Relaxed structures from a DFT study of the aqueous oxidation of the Si-Si bond of Si(SiH3)F2-SiH3 (a cluster model of silicon) by peracetic acid; 3 further explicit waters, multistep oxidation

They can include metastable forms and fragments. Learned potentials proposed many of the starting structures.

The reactants' complex (2 C, 2 F, 16 H, 6 O and 3 Si atoms, singlet), relaxed in B3LYP-D4 in a continuum of water:
29
pbc="F F F"
F -4.086 -1.009 0.634
Si -2.554 -0.444 0.501
F -2.133 -1.051 -0.962
Si -1.316 -1.533 2.187
Si -2.687 1.903 0.383
O -0.03 0.46 -0.068
O 0.935 1.057 0.792
C 1.971 0.226 1.063
C 2.898 0.853 2.057
O 2.088 -0.876 0.57
O 1.203 -0.837 -3.649
O 0.584 -2.265 -1.395
O 0.537 1.444 -2.366
H -2.254 -2.012 3.235
H -0.345 -0.596 2.798
H -0.599 -2.693 1.603
H -1.803 2.494 1.416
H -4.085 2.342 0.638
H -2.274 2.361 -0.966
H 0.793 0.659 -2.922
H 2.723 0.364 3.029
H 3.934 0.653 1.751
H 2.723 1.93 2.16
H 2.15 -0.923 -3.839
H 1.038 -1.427 -2.87
H -0.358 -2.043 -1.315
H 1.014 -1.724 -0.698
H 0.189 0.87 -0.984
H -0.256 1.816 -2.782

The products' complex (2 C, 2 F, 16 H, 6 O and 3 Si atoms, singlet), relaxed in B3LYP-D4 in a continuum of water:
29
pbc="F F F"
F 1.883 -2.789 1.487
Si 1.276 -1.517 0.685
F -0.032 -2.155 -0.01
Si 2.848 -0.753 -0.865
Si 0.182 0.099 3.217
O 0.812 -0.445 1.788
O 0.24 0.815 -0.992
C -0.028 1.733 -0.215
C 0.909 2.873 0.049
O -1.139 1.771 0.488
O -0.811 -0.671 -3.062
O -2.897 -1.822 -1.752
O -2.773 -0.228 0.431
H 4.052 -1.616 -0.738
H 2.311 -0.877 -2.239
H 3.221 0.644 -0.552
H 0.504 1.536 3.338
H 0.797 -0.659 4.331
H -1.284 -0.108 3.213
H -0.451 -0.143 -2.315
H 0.36 3.796 0.28
H 1.584 3.019 -0.804
H 1.515 2.608 0.932
H -2.163 -1.457 -2.31
H -0.097 -1.283 -3.298
H -3.705 -1.68 -2.268
H -2.827 -0.824 -0.363
H -2.559 -0.811 1.176
H -1.726 0.944 0.367

An intermediate (2 C, 2 F, 16 H, 6 O and 3 Si atoms, singlet), relaxed in B3LYP-D4 in a continuum of water:
29
pbc="F F F"
F -2.573 2.425 1.598
Si -1.612 1.282 0.738
F -0.416 1.411 1.902
Si -3.124 -0.487 1.101
Si -1.579 2.72 -1.14
O -0.459 0.203 -0.278
O -0.141 -1.015 0.452
C 0.181 -2.044 -0.352
C 0.421 -3.286 0.452
O 0.264 -1.952 -1.562
O 3.027 -0.996 -1.904
O 1.935 1.049 -0.804
O 2.39 1.39 1.691
H -3.039 -1.548 0.062
H -4.524 0.021 1.111
H -2.885 -1.129 2.425
H -0.731 2.285 -2.281
H -2.975 2.859 -1.642
H -1.121 4.073 -0.719
H 0.969 0.747 -0.689
H -0.373 -4.008 0.202
H 1.385 -3.72 0.148
H 0.413 -3.091 1.531
H 3.406 -0.816 -2.78
H 2.233 -1.537 -2.072
H 2.438 0.264 -1.232
H 2.257 1.197 0.159
H 1.447 1.46 1.942
H 2.787 2.241 1.937

A reactant or product on its own (2 F, 6 H, 1 O and 3 Si atoms, singlet), relaxed in B3LYP-D4 in a continuum of water:
12
pbc="F F F"
F -1.79 -1.11 1.298
Si -0.673 0.008 0.968
F -0.367 0.662 2.412
Si -1.503 1.605 -0.515
O 0.654 -0.749 0.491
Si 1.903 -1.408 -0.368
H -1.843 0.924 -1.787
H -2.709 2.234 0.075
H -0.447 2.622 -0.742
H 3.117 -1.362 0.475
H 1.558 -2.808 -0.702
H 2.102 -0.619 -1.605
